Relaxed structures from a DFT study of the gas-phase ligand exchange MoCl5 + SiH3N(CH3)2 → Mo(N(CH3)2)Cl4 + SiH3Cl

They can include metastable forms and fragments. Learned potentials proposed many of the starting structures.

The reactants' complex (2 C, 5 Cl, 9 H, 1 Mo, 1 N and 1 Si atoms, doublet), relaxed in ωB97X-D3(BJ):
19
pbc="F F F"
Mo 0.992 1.701 -0.325
Cl 2.085 3.636 -0.578
Cl 0.766 1.956 1.915
Cl -1.02 2.729 -0.759
Cl 1.009 1.041 -2.506
Cl 2.979 0.562 -0.082
C 0.581 -1.188 1.059
H 0.826 -0.653 1.985
H 1.513 -1.508 0.581
H -0.028 -2.072 1.308
N -0.183 -0.293 0.144
C -1.512 -0.031 0.769
H -1.385 0.566 1.681
H -1.993 -0.987 1.033
H -2.152 0.522 0.074
Si -0.53 -1.276 -1.331
H -1.282 -2.45 -0.81
H -1.401 -0.511 -2.24
H 0.736 -1.745 -1.921
